Relaxed structures from a DFT study of O2 adsorbed on hydroxylated monoclinic HfO2(-111), with 2.3 terminal OH, 2.3 bridging OH and 2.3 H2O per nm²

They can include metastable forms and reference structures, such as a clean host or a free molecule. Learned potentials proposed many of the starting structures, and made any amorphous part.

A slab (H24Hf36O86, net moment 2 μB), relaxed in r2SCAN+rVV10 with the first 54 atoms held:
146
Lattice="11.8704 0 0 -4.9449 11.0328 0 0 0 28" pbc="T T F"
H 5.781 0.335 5.001
H 0.175 4.016 5.002
H 6.436 7.677 5
H 2.74 1.61 5.149
H 3.403 8.965 5.148
O 3.085 2.509 5.249
H 2.27 3.106 5.204
H 9.008 5.277 5.155
O -2.521 6.178 5.25
H 8.532 6.772 5.204
O 3.746 9.864 5.249
H 2.93 10.46 5.204
O 6.57 0.337 5.549
O 0.965 4.016 5.55
O 7.226 7.679 5.548
H 7.351 2.435 5.778
H 1.745 6.111 5.779
H -3.86 9.795 5.774
O 7.866 3.129 6.224
O 2.26 6.805 6.224
O -3.345 10.486 6.223
O 10.631 0.476 6.784
O 5.026 4.154 6.785
O -0.58 7.831 6.784
O 4.208 0.469 6.934
O -1.397 4.146 6.936
O 4.867 7.824 6.936
Hf 9.511 2.274 7.338
Hf 3.906 5.952 7.338
Hf -1.699 9.63 7.337
Hf 3.778 2.548 7.42
Hf -1.828 6.225 7.42
Hf 4.438 9.903 7.42
O 8.237 0.675 7.487
O 2.632 4.353 7.487
O -2.974 8.031 7.483
Hf 6.253 0.118 7.598
O 1.75 1.951 7.561
Hf 0.649 3.796 7.598
O 8.016 5.628 7.565
Hf 6.913 7.473 7.598
O 2.41 9.307 7.561
Hf 0.501 0.396 7.899
Hf 6.766 4.074 7.9
Hf 1.161 7.751 7.899
O 5.815 2.093 8.199
O 0.21 5.771 8.199
O 6.476 9.449 8.198
O -0.583 2.231 8.48
O 5.682 5.909 8.48
O 0.077 9.586 8.479
O 8.479 3.11 8.806
O 2.873 6.789 8.806
O -2.731 10.466 8.805
O 3.739 2.848 9.46
O -1.866 6.526 9.46
O 4.399 10.204 9.46
O 6.619 0.161 9.839
O 1.014 3.84 9.84
O 7.279 7.517 9.838
O 0.205 0.293 10.022
O 6.47 3.97 10.022
O 0.865 7.647 10.022
Hf 5.462 1.994 10.361
Hf -0.143 5.672 10.36
Hf 6.122 9.35 10.36
O 4.206 0.414 10.604
Hf -0.265 2.294 10.623
O -1.4 4.091 10.604
Hf 6.001 5.97 10.617
O 4.865 7.769 10.603
Hf 0.396 9.648 10.618
O 9.647 1.682 10.817
Hf 8.511 3.484 10.811
O 4.041 5.361 10.815
Hf 2.904 7.162 10.81
O -1.563 9.039 10.814
Hf -2.701 10.841 10.809
Hf 8.393 0.1 11.04
Hf 2.788 3.779 11.041
Hf -2.817 7.458 11.038
O 1.77 1.806 11.397
O 8.037 5.482 11.395
O 2.432 9.159 11.398
O 7.233 1.937 11.574
O 1.626 5.615 11.576
O -3.978 9.295 11.57
O 4.513 2.923 11.943
O -1.09 6.603 11.941
O 5.172 10.278 11.941
O -0.248 2.651 12.638
O 6.018 6.325 12.629
O 0.415 10.001 12.631
O 8.84 3.542 12.948
O 3.229 7.219 12.943
O -2.373 10.897 12.941
O 2.435 3.678 13.191
O -3.173 7.361 13.183
O 3.091 11.03 13.19
Hf 1.483 1.7 13.524
Hf 7.746 5.381 13.518
Hf 2.143 9.055 13.526
Hf 7.6 1.967 13.802
Hf 1.992 5.644 13.807
Hf -3.613 9.323 13.802
O 0.238 0.139 13.857
O 5.614 1.415 13.916
O 6.504 3.819 13.858
O 0.005 5.09 13.922
O 0.898 7.496 13.866
O 6.272 8.767 13.911
Hf 4.474 3.225 13.976
Hf -1.134 6.907 13.972
Hf 5.133 10.579 13.974
Hf -1.271 3.502 14.119
Hf 4.994 7.179 14.098
Hf -0.609 10.857 14.098
O 9.644 1.611 14.472
O 4.035 5.3 14.483
O -1.569 8.977 14.483
O 3.226 1.624 14.635
O 9.484 5.32 14.619
O 3.883 8.979 14.637
O 0.407 2.638 15.191
O 6.653 6.331 15.199
O 1.048 10.009 15.2
H 0.917 3.332 15.644
H 7.168 7.035 15.631
H 1.564 10.708 15.637
O 7.29 1.734 15.853
O 1.67 5.398 15.857
O -3.937 9.067 15.85
H 5.976 2.659 16.205
O 5.166 3.258 16.159
H 0.365 6.314 16.197
O -0.453 6.907 16.162
H 6.63 10 16.2
O 5.824 10.606 16.157
H 11.126 0.467 16.253
H 5.516 4.155 16.252
H -0.114 7.806 16.28
H 8.09 1.711 16.386
H 2.462 5.402 16.401
H -3.143 9.068 16.392
O 10.056 3.611 16.884
O 9.386 4.433 17.457

A slab (H24Hf36O86, net moment 2 μB), relaxed in r2SCAN+rVV10 with the first 54 atoms held:
146
Lattice="11.8704 0 0 -4.9449 11.0328 0 0 0 28" pbc="T T F"
H 5.781 0.335 5.001
H 0.175 4.016 5.002
H 6.436 7.677 5
H 2.74 1.61 5.149
H 3.403 8.965 5.148
O 3.085 2.509 5.249
H 2.27 3.106 5.204
H 9.008 5.277 5.155
O -2.521 6.178 5.25
H 8.532 6.772 5.204
O 3.746 9.864 5.249
H 2.93 10.46 5.204
O 6.57 0.337 5.549
O 0.965 4.016 5.55
O 7.226 7.679 5.548
H 7.351 2.435 5.778
H 1.745 6.111 5.779
H -3.86 9.795 5.774
O 7.866 3.129 6.224
O 2.26 6.805 6.224
O -3.345 10.486 6.223
O 10.631 0.476 6.784
O 5.026 4.154 6.785
O -0.58 7.831 6.784
O 4.208 0.469 6.934
O -1.397 4.146 6.936
O 4.867 7.824 6.936
Hf 9.511 2.274 7.338
Hf 3.906 5.952 7.338
Hf -1.699 9.63 7.337
Hf 3.778 2.548 7.42
Hf -1.828 6.225 7.42
Hf 4.438 9.903 7.42
O 8.237 0.675 7.487
O 2.632 4.353 7.487
O -2.974 8.031 7.483
Hf 6.253 0.118 7.598
O 1.75 1.951 7.561
Hf 0.649 3.796 7.598
O 8.016 5.628 7.565
Hf 6.913 7.473 7.598
O 2.41 9.307 7.561
Hf 0.501 0.396 7.899
Hf 6.766 4.074 7.9
Hf 1.161 7.751 7.899
O 5.815 2.093 8.199
O 0.21 5.771 8.199
O 6.476 9.449 8.198
O -0.583 2.231 8.48
O 5.682 5.909 8.48
O 0.077 9.586 8.479
O 8.479 3.11 8.806
O 2.873 6.789 8.806
O -2.731 10.466 8.805
O 3.738 2.848 9.46
O -1.867 6.526 9.46
O 4.399 10.202 9.46
O 6.619 0.161 9.839
O 1.014 3.839 9.839
O 7.279 7.517 9.84
O 0.205 0.292 10.022
O 6.47 3.971 10.022
O 0.865 7.647 10.022
Hf 5.461 1.994 10.36
Hf -0.144 5.672 10.361
Hf 6.122 9.349 10.36
O 4.205 0.413 10.605
Hf -0.264 2.292 10.618
O -1.399 4.092 10.607
Hf 6 5.971 10.623
O 4.866 7.769 10.606
Hf 0.396 9.647 10.617
O 9.646 1.683 10.813
Hf 8.509 3.485 10.809
O 4.041 5.36 10.815
Hf 2.905 7.162 10.811
O -1.564 9.039 10.813
Hf -2.701 10.839 10.81
Hf 8.393 0.102 11.039
Hf 2.788 3.778 11.04
Hf -2.817 7.457 11.04
O 1.771 1.803 11.398
O 8.036 5.483 11.397
O 2.432 9.159 11.397
O 7.232 1.939 11.571
O 1.628 5.615 11.575
O -3.979 9.292 11.576
O 4.513 2.925 11.941
O -1.09 6.605 11.942
O 5.176 10.282 11.941
O -0.247 2.64 12.631
O 6.015 6.323 12.638
O 0.411 9.998 12.63
O 8.835 3.541 12.941
O 3.232 7.218 12.948
O -2.377 10.896 12.943
O 8.036 0.004 13.184
O 2.431 3.674 13.189
O -3.171 7.354 13.19
Hf 1.482 1.699 13.527
Hf 7.748 5.377 13.524
Hf 2.14 9.056 13.522
Hf 7.596 1.967 13.802
Hf 1.993 5.642 13.803
Hf -3.614 9.32 13.806
O 0.239 0.139 13.871
O 5.609 1.412 13.907
O 6.502 3.816 13.863
O 0.005 5.091 13.904
O 0.9 7.494 13.87
O 6.269 8.767 13.917
Hf 4.471 3.224 13.975
Hf -1.133 6.901 13.975
Hf 5.131 10.584 13.973
Hf -1.27 3.501 14.097
Hf 4.993 7.18 14.115
Hf -0.611 10.855 14.098
O 9.639 1.621 14.483
O 4.035 5.291 14.479
O -1.571 8.976 14.483
O 3.222 1.624 14.637
O 9.491 5.301 14.634
O 3.88 8.995 14.621
O 0.387 2.657 15.198
O 6.674 6.321 15.191
O 1.047 10.01 15.198
H 0.901 3.363 15.629
H 7.186 7.023 15.63
H 1.562 10.714 15.631
O 7.269 1.704 15.849
O 1.664 5.369 15.85
O -3.939 9.056 15.854
H 5.966 2.634 16.2
O 5.161 3.243 16.16
H 0.357 6.312 16.205
O -0.446 6.92 16.162
H 6.623 9.988 16.2
O 5.813 10.589 16.162
H 11.109 0.451 16.274
H 5.524 4.135 16.257
H -0.086 7.813 16.261
H 8.062 1.703 16.393
H 2.455 5.335 16.395
H -3.146 9.058 16.397
O 4.475 7.313 16.883
O 4.526 6.343 17.597

A slab (H24Hf36O86, net moment 2 μB), relaxed in r2SCAN+rVV10 with the first 54 atoms held:
146
Lattice="11.8704 0 0 -4.9449 11.0328 0 0 0 28" pbc="T T F"
H 5.781 0.335 5.001
H 0.175 4.016 5.002
H 6.436 7.677 5
H 2.74 1.61 5.149
H 3.403 8.965 5.148
O 3.085 2.509 5.249
H 2.27 3.106 5.204
H 9.008 5.277 5.155
O -2.521 6.178 5.25
H 8.532 6.772 5.204
O 3.746 9.864 5.249
H 2.93 10.46 5.204
O 6.57 0.337 5.549
O 0.965 4.016 5.55
O 7.226 7.679 5.548
H 7.351 2.435 5.778
H 1.745 6.111 5.779
H -3.86 9.795 5.774
O 7.866 3.129 6.224
O 2.26 6.805 6.224
O -3.345 10.486 6.223
O 10.631 0.476 6.784
O 5.026 4.154 6.785
O -0.58 7.831 6.784
O 4.208 0.469 6.934
O -1.397 4.146 6.936
O 4.867 7.824 6.936
Hf 9.511 2.274 7.338
Hf 3.906 5.952 7.338
Hf -1.699 9.63 7.337
Hf 3.778 2.548 7.42
Hf -1.828 6.225 7.42
Hf 4.438 9.903 7.42
O 8.237 0.675 7.487
O 2.632 4.353 7.487
O -2.974 8.031 7.483
Hf 6.253 0.118 7.598
O 1.75 1.951 7.561
Hf 0.649 3.796 7.598
O 8.016 5.628 7.565
Hf 6.913 7.473 7.598
O 2.41 9.307 7.561
Hf 0.501 0.396 7.899
Hf 6.766 4.074 7.9
Hf 1.161 7.751 7.899
O 5.815 2.093 8.199
O 0.21 5.771 8.199
O 6.476 9.449 8.198
O -0.583 2.231 8.48
O 5.682 5.909 8.48
O 0.077 9.586 8.479
O 8.479 3.11 8.806
O 2.873 6.789 8.806
O -2.731 10.466 8.805
O 3.738 2.846 9.46
O -1.868 6.522 9.462
O 4.397 10.198 9.46
O 6.619 0.16 9.84
O 1.012 3.841 9.84
O 7.278 7.516 9.839
O 0.204 0.291 10.021
O 6.47 3.97 10.021
O 0.865 7.647 10.022
Hf 5.461 1.994 10.361
Hf -0.145 5.672 10.363
Hf 6.122 9.348 10.36
O 4.208 0.414 10.61
Hf -0.265 2.29 10.618
O -1.399 4.091 10.613
Hf 6 5.969 10.619
O 4.866 7.769 10.612
Hf 0.396 9.646 10.62
O 9.645 1.682 10.812
Hf 8.51 3.484 10.809
O 4.039 5.362 10.812
Hf 2.903 7.164 10.812
O -1.565 9.038 10.808
Hf -2.7 10.84 10.809
Hf 8.392 0.097 11.041
Hf 2.787 3.779 11.039
Hf -2.817 7.456 11.042
O 1.772 1.805 11.393
O 8.035 5.481 11.398
O 2.428 9.157 11.405
O 7.234 1.939 11.573
O 1.626 5.616 11.577
O -3.977 9.291 11.572
O 4.516 2.932 11.939
O -1.085 6.615 11.946
O 5.176 10.281 11.94
O -0.252 2.625 12.632
O 6.012 6.313 12.633
O 0.403 9.978 12.634
O 8.834 3.546 12.946
O 3.213 7.215 12.949
O -2.377 10.9 12.939
O 2.433 3.671 13.188
O -3.177 7.349 13.187
O 3.089 11.027 13.186
Hf 1.483 1.694 13.522
Hf 7.745 5.38 13.526
Hf 2.133 9.055 13.544
Hf 7.594 1.965 13.796
Hf 1.983 5.636 13.805
Hf -3.615 9.32 13.797
O 0.238 0.134 13.869
O 5.605 1.418 13.891
O 6.503 3.819 13.875
O -0.002 5.075 13.875
O 0.895 7.485 13.937
O 6.268 8.761 13.906
Hf 4.469 3.221 13.974
Hf -1.124 6.916 13.982
Hf 5.131 10.575 13.972
Hf -1.271 3.493 14.096
Hf 4.987 7.175 14.097
Hf -0.608 10.852 14.105
O 9.637 1.609 14.469
O 4.025 5.298 14.489
O -1.58 8.975 14.462
O 3.224 1.621 14.638
O 3.884 8.979 14.635
O 9.479 5.31 14.651
O 0.395 2.648 15.192
O 6.649 6.337 15.203
O 1.069 10.053 15.177
H 0.913 3.354 15.621
H 7.157 7.058 15.619
H 1.577 10.761 15.611
O 7.273 1.699 15.844
O -3.934 9.044 15.848
O 1.643 5.318 15.851
H 11.14 0.459 16.245
H 5.96 2.641 16.207
O 5.156 3.245 16.163
H 0.351 6.202 16.197
O -0.531 6.705 16.184
H 6.627 9.989 16.199
O 5.826 10.601 16.159
H 5.513 4.14 16.253
H 8.072 1.656 16.377
H 2.432 5.346 16.399
H -3.131 9.066 16.377
H -1.17 6.13 16.617
O 9.889 3.406 16.977
O 9.362 4.307 17.583

A slab (H24Hf36O86, net moment 2 μB), relaxed in r2SCAN+rVV10 with the first 54 atoms held:
146
Lattice="11.8704 0 0 -4.9449 11.0328 0 0 0 28" pbc="T T F"
H 5.78 0.34 5
H 0.18 4.02 5
H 6.44 7.68 5
H 2.74 1.61 5.15
O 3.08 2.51 5.25
H 2.27 3.11 5.2
H 9.01 5.28 5.16
O -2.52 6.18 5.25
H 8.53 6.77 5.2
H 3.4 8.96 5.15
O 3.75 9.86 5.25
H 2.93 10.46 5.2
O 6.57 0.34 5.55
O 0.96 4.02 5.55
O 7.23 7.68 5.55
H 7.35 2.44 5.78
H 1.74 6.11 5.78
H -3.86 9.8 5.77
O 7.87 3.13 6.22
O 2.26 6.8 6.22
O -3.34 10.49 6.22
O 10.63 0.48 6.78
O 5.03 4.15 6.78
O -0.58 7.83 6.78
O 4.21 0.47 6.93
O -1.4 4.15 6.94
O 4.87 7.82 6.94
Hf 9.51 2.27 7.34
Hf 3.91 5.95 7.34
Hf -1.7 9.63 7.34
Hf 3.78 2.55 7.42
Hf -1.83 6.22 7.42
Hf 4.44 9.9 7.42
O 8.24 0.68 7.49
O 2.63 4.35 7.49
O -2.97 8.03 7.48
Hf 6.25 0.12 7.6
O 1.75 1.95 7.56
Hf 0.65 3.8 7.6
O 8.02 5.63 7.56
Hf 6.91 7.47 7.6
O 2.41 9.31 7.56
Hf 0.5 0.4 7.9
Hf 6.77 4.07 7.9
Hf 1.16 7.75 7.9
O 5.82 2.09 8.2
O 0.21 5.77 8.2
O 6.48 9.45 8.2
O -0.58 2.23 8.48
O 5.68 5.91 8.48
O 0.08 9.59 8.48
O 8.48 3.11 8.81
O 2.87 6.79 8.81
O -2.73 10.47 8.8
O 3.742 2.85 9.46
O -1.867 6.524 9.463
O 4.4 10.202 9.459
O 6.62 0.162 9.841
O 1.015 3.839 9.841
O 7.279 7.515 9.84
O 0.207 0.292 10.023
O 6.47 3.972 10.022
O 0.863 7.648 10.023
Hf 5.463 1.994 10.362
Hf -0.143 5.672 10.362
Hf 6.123 9.349 10.361
O 4.205 0.414 10.603
Hf -0.263 2.292 10.619
O -1.398 4.091 10.608
Hf 6 5.971 10.626
O 4.866 7.769 10.606
Hf 0.396 9.648 10.617
O 9.648 1.683 10.815
Hf 8.51 3.486 10.812
O 4.042 5.36 10.818
Hf 2.906 7.162 10.813
O -1.564 9.039 10.811
Hf -2.701 10.839 10.808
Hf 8.395 0.103 11.038
Hf 2.788 3.778 11.041
Hf -2.816 7.456 11.041
O 1.773 1.804 11.397
O 8.036 5.483 11.399
O 2.433 9.159 11.396
O 7.233 1.94 11.572
O 1.629 5.615 11.575
O -3.978 9.291 11.575
O 4.513 2.923 11.942
O -1.091 6.602 11.944
O 5.176 10.281 11.941
O -0.244 2.644 12.632
O 6.016 6.327 12.64
O 0.413 10.002 12.629
O 8.838 3.541 12.944
O 3.235 7.22 12.95
O -2.375 10.897 12.942
O 8.038 0.006 13.183
O 2.432 3.675 13.191
O -3.169 7.355 13.192
Hf 1.484 1.699 13.525
Hf 7.749 5.378 13.526
Hf 2.141 9.058 13.52
Hf 7.598 1.968 13.803
Hf 1.996 5.645 13.803
Hf -3.613 9.321 13.806
O 0.239 0.14 13.866
O 5.612 1.412 13.91
O 6.504 3.816 13.86
O 0.009 5.092 13.916
O 0.899 7.497 13.86
O 6.271 8.767 13.921
Hf 4.473 3.224 13.975
Hf -1.131 6.902 13.978
Hf 5.133 10.584 13.972
Hf -1.268 3.502 14.099
Hf 4.995 7.179 14.121
Hf -0.611 10.857 14.098
O 9.641 1.622 14.485
O 4.039 5.288 14.474
O -1.569 8.977 14.483
O 3.223 1.623 14.638
O 9.492 5.302 14.636
O 3.88 8.998 14.619
O 0.389 2.653 15.2
O 6.673 6.317 15.193
O 1.049 10.009 15.199
H 0.905 3.351 15.639
H 7.182 7.012 15.645
H 1.563 10.715 15.63
O 7.272 1.707 15.851
O 1.684 5.413 15.854
O -3.936 9.073 15.856
H 5.969 2.643 16.202
O 5.163 3.248 16.159
H 0.372 6.338 16.206
O -0.439 6.935 16.161
H 6.63 9.992 16.197
O 5.813 10.585 16.162
H 11.099 0.451 16.278
H 5.52 4.143 16.256
H -0.092 7.833 16.255
H 8.066 1.707 16.393
H 2.483 5.389 16.388
H -3.143 9.078 16.4
O 4.447 7.293 16.884
O 3.751 8.095 17.454
